Relaxed surfaces of Cr2AlC (P63/mmc)

Miller indices refer to the conventional cell with roughly a = 2.8 Å, c = 12.6 Å. A slab's termination, or an adsorbate's site, needn't be the most stable one. Unless it was free, the lattice is the bulk crystal's, which may come from another functional.

A (10-10) slab (10 Al, 10 C and 20 Cr atoms), relaxed in PBEsol:
40
Lattice="2.8116 0 0 0 12.5975 0 0 0 27.266" pbc="T T F"
Al 1.406 3.149 7.204
Cr 0 1.151 8.181
Cr 0 5.148 8.181
C 1.406 6.342 8.633
C 1.406 12.554 8.633
Cr 0 7.279 9.575
Cr 0 11.617 9.575
Al 0 3.149 9.681
Al 1.406 9.448 10.163
Cr 1.406 1.053 10.409
Cr 1.406 5.246 10.409
C 0 6.327 11.204
C 0 12.569 11.204
Cr 1.406 7.378 12.031
Cr 1.406 11.518 12.031
Al 1.406 3.149 12.066
Al 0 9.448 12.749
Cr 0 1.06 12.826
Cr 0 5.239 12.826
C 1.406 0 13.633
C 1.406 6.299 13.633
Cr 0 7.359 14.44
Cr 0 11.537 14.44
Al 0 3.149 14.517
Cr 1.406 1.08 15.235
Cr 1.406 5.219 15.235
Al 1.406 9.448 15.2
C 0 0.028 16.062
C 0 6.271 16.062
Cr 1.406 7.352 16.857
Cr 1.406 11.545 16.857
Al 1.406 3.149 17.103
Al 0 9.448 17.585
Cr 0 0.98 17.691
Cr 0 5.319 17.691
C 1.406 0.043 18.633
C 1.406 6.255 18.633
Cr 0 7.45 19.085
Cr 0 11.446 19.085
Al 1.406 9.448 20.062

A (10-11) slab (10 Al, 10 C and 20 Cr atoms), relaxed in PBEsol with the first 15 atoms held:
40
Lattice="2.8116 0 0 1.4058 12.8307 0 0 0 27.0327" pbc="T T F"
Cr 1.406 6.15 11.528
C 2.812 11.444 11.725
Cr 2.812 3.908 11.921
Cr 1.406 10.246 12.32
Al 2.812 8.044 12.721
C 1.406 4.798 12.92
Al 2.812 1.552 13.119
Cr 2.812 12.181 13.52
Cr 2.812 5.688 13.919
C 1.406 10.982 14.115
Cr 1.406 3.446 14.312
Cr 2.812 9.784 14.71
Al 1.406 7.582 15.111
C 2.812 4.336 15.311
Al 1.406 1.09 15.51
Cr 2.812 4.792 7.376
C 1.406 5.839 8.017
Al 2.812 2.378 8.209
Cr 1.406 0.282 8.964
Cr 2.812 6.555 9.148
C 1.406 11.86 9.185
Cr 1.406 4.383 9.509
Cr 2.812 10.774 9.955
Al 1.406 8.546 10.17
C 2.812 5.262 10.528
Al 1.406 2.066 10.711
Cr 1.406 12.644 11.121
Cr 1.406 11.741 15.864
Cr 1.406 5.219 16.308
C 2.812 10.563 16.499
Cr 2.812 3.038 16.759
Cr 1.406 9.362 17.089
Al 2.812 7.156 17.428
C 1.406 3.823 17.839
Al 2.812 0.607 17.962
Cr 2.812 11.242 18.265
Cr 2.812 4.91 18.512
C 1.406 10.141 19.012
Cr 2.812 8.872 19.248
Al 1.406 6.715 19.838

A (0001) slab (2 Al, 2 C and 4 Cr atoms), relaxed in PBEsol with the first 3 atoms held:
8
Lattice="2.8116 0 0 -1.4058 2.4349 0 0 0 24.7916" pbc="T T F"
Al 0 1.623 11.353
Cr 1.406 0.812 13.439
C 0 0 14.502
Cr 0 1.623 7.179
C 0 0 8.186
Cr 1.406 0.812 9.267
Cr 0 1.623 15.571
Al 1.406 0.812 17.649

A (20-21) slab (18 Al, 18 C and 36 Cr atoms), relaxed in PBEsol with the first 30 atoms held:
72
Lattice="2.8116 0 0 1.4058 25.3124 0 0 0 26.8032" pbc="T T F"
Al 1.406 21.553 11.181
Cr 1.406 6.782 11.384
Cr 2.812 0.434 11.586
C 2.812 18.34 11.686
Cr 1.406 10.934 11.785
Cr 2.812 4.586 11.987
Al 1.406 15.127 12.19
C 2.812 24.61 12.291
Al 2.812 8.78 12.392
Cr 1.406 19.321 12.596
Cr 2.812 12.973 12.798
C 1.406 5.567 12.897
Cr 1.406 23.473 12.997
Cr 2.812 17.126 13.199
Al 2.812 2.354 13.402
C 1.406 11.836 13.503
Al 2.812 21.319 13.604
Cr 2.812 6.547 13.808
Cr 1.406 0.2 14.009
C 1.406 18.106 14.109
Cr 2.812 10.7 14.209
Cr 1.406 4.352 14.411
Al 2.812 14.893 14.614
C 1.406 24.376 14.715
Al 1.406 8.546 14.816
Cr 2.812 19.086 15.019
Cr 1.406 12.739 15.221
C 2.812 5.333 15.321
Cr 2.812 23.239 15.421
Cr 1.406 16.891 15.623
Cr 2.812 5.028 7.385
Al 1.406 15.611 7.387
C 1.406 6.134 7.917
Cr 2.812 13.509 8.162
Al 2.812 2.698 8.443
C 1.406 12.277 8.504
Cr 2.812 17.518 8.559
Cr 2.812 6.957 8.974
C 1.406 18.662 9.14
Cr 1.406 0.683 9.395
Cr 2.812 11.257 9.358
Cr 1.406 4.828 9.541
C 1.406 24.766 9.739
Al 1.406 9.046 9.793
Al 2.812 15.362 9.831
Cr 2.812 19.494 10.185
Cr 1.406 13.203 10.373
C 2.812 5.802 10.471
Cr 2.812 23.753 10.608
Cr 1.406 17.372 10.772
Al 1.406 2.633 10.96
C 2.812 12.057 11.072
C 2.812 11.622 15.935
Al 1.406 2.105 16.008
Al 1.406 21.085 15.96
Cr 1.406 6.315 16.232
Cr 1.406 25.187 16.427
Cr 1.406 10.487 16.636
C 2.812 17.786 16.637
Cr 2.812 4.209 16.848
Al 1.406 14.625 17.115
Al 2.812 8.331 17.175
Cr 1.406 18.925 17.224
C 2.812 24.17 17.285
Cr 2.812 12.47 17.634
Cr 1.406 22.936 17.629
C 1.406 5.047 17.883
Al 2.812 20.831 18.397
Cr 2.812 6.191 18.457
C 1.406 11.44 18.48
Cr 2.812 10.2 18.833
Al 1.406 8.107 19.62

A (10-12) slab (10 Al, 10 C and 20 Cr atoms), relaxed in PBEsol:
40
Lattice="2.8116 0 0 0 13.506 0 0 0 25.6453" pbc="T T F"
Cr 0 4.129 7.341
Al 0 1.636 7.773
C 1.406 5.064 8.135
C 0 11.67 8.151
Cr 1.406 12.953 8.156
Al 0 8.264 8.577
Cr 1.406 10.455 8.7
Cr 0 5.646 9.344
Cr 1.406 3.419 9.396
Al 1.406 0.916 10.182
Cr 0 12.122 10.178
C 0 4.12 10.537
C 1.406 10.834 10.554
Al 1.406 7.343 10.847
Cr 0 9.559 10.965
Cr 0 2.53 11.687
Cr 1.406 4.804 11.681
Cr 1.406 11.286 12.449
Al 0 0.004 12.467
C 1.406 3.241 12.823
C 0 9.994 12.823
Al 0 6.479 13.179
Cr 1.406 8.703 13.196
Cr 1.406 1.678 13.965
Cr 0 3.953 13.958
Cr 0 10.429 14.68
Al 1.406 12.646 14.799
C 0 2.363 15.108
C 1.406 9.154 15.092
Al 1.406 5.566 15.463
Cr 0 7.867 15.467
Cr 1.406 3.063 16.249
Cr 0 0.837 16.301
Cr 1.406 9.533 16.946
Al 0 11.725 17.068
C 1.406 1.419 17.511
Cr 1.406 7.036 17.489
C 0 8.319 17.495
Al 0 4.847 17.872
Cr 0 2.353 18.304

A (20-23) slab (18 Al, 18 C and 36 Cr atoms), relaxed in PBEsol with the first 28 atoms held:
72
Lattice="2.8116 0 0 1.4058 26.2326 0 0 0 25.9767" pbc="T T F"
C 2.812 24.199 11.139
Cr 1.406 5.489 11.63
Al 2.812 14.22 11.626
Cr 1.406 22.951 11.622
C 1.406 17.471 11.724
Cr 2.812 3.22 11.817
Cr 1.406 11.991 11.825
Al 2.812 20.722 11.821
C 2.812 10.743 12.308
Al 2.812 0.765 12.795
Cr 1.406 9.496 12.792
Cr 2.812 18.266 12.799
C 1.406 4.016 12.893
Al 2.812 7.266 12.99
Cr 1.406 15.998 12.986
Cr 2.812 24.768 12.994
C 1.406 23.521 13.477
Cr 2.812 4.811 13.968
Al 1.406 13.542 13.965
Cr 2.812 22.273 13.961
C 2.812 16.793 14.062
Cr 1.406 2.542 14.156
Cr 2.812 11.313 14.163
Al 1.406 20.044 14.16
C 1.406 10.065 14.647
Al 1.406 0.087 15.134
Cr 2.812 8.818 15.13
Cr 1.406 17.588 15.138
Cr 2.812 4.498 7.373
Al 2.812 2.014 7.985
C 1.406 5.487 8.103
Cr 1.406 17.241 8.541
Cr 2.812 26.089 8.552
C 1.406 24.81 8.662
Al 1.406 14.792 9.167
Cr 2.812 6.102 9.294
C 2.812 18.234 9.263
Cr 2.812 23.648 9.318
Al 1.406 21.442 9.426
Cr 1.406 3.908 9.459
Cr 2.812 12.643 9.71
C 1.406 11.376 9.822
Al 1.406 1.492 10.445
Cr 1.406 18.91 10.424
Al 1.406 7.989 10.503
Cr 2.812 10.228 10.49
C 2.812 4.692 10.554
Cr 2.812 16.686 10.64
Cr 1.406 25.439 10.643
C 2.812 3.32 15.238
Al 1.406 6.537 15.336
Cr 1.406 24.117 15.288
Cr 2.812 15.379 15.394
C 2.812 22.886 15.812
Cr 1.406 4.105 16.322
Cr 1.406 21.637 16.292
Al 2.812 12.835 16.357
Al 2.812 19.41 16.427
Cr 2.812 1.887 16.54
Cr 1.406 10.619 16.461
C 1.406 16.06 16.537
C 2.812 9.456 17.114
Cr 1.406 8.175 17.223
Cr 2.812 17.08 17.305
Al 1.406 25.601 17.53
Cr 2.812 23.397 17.635
C 1.406 2.564 17.703
Al 2.812 6.022 17.795
C 1.406 22.233 18.279
Cr 2.812 3.563 18.417
Cr 2.812 20.949 18.398
Al 1.406 18.753 18.791
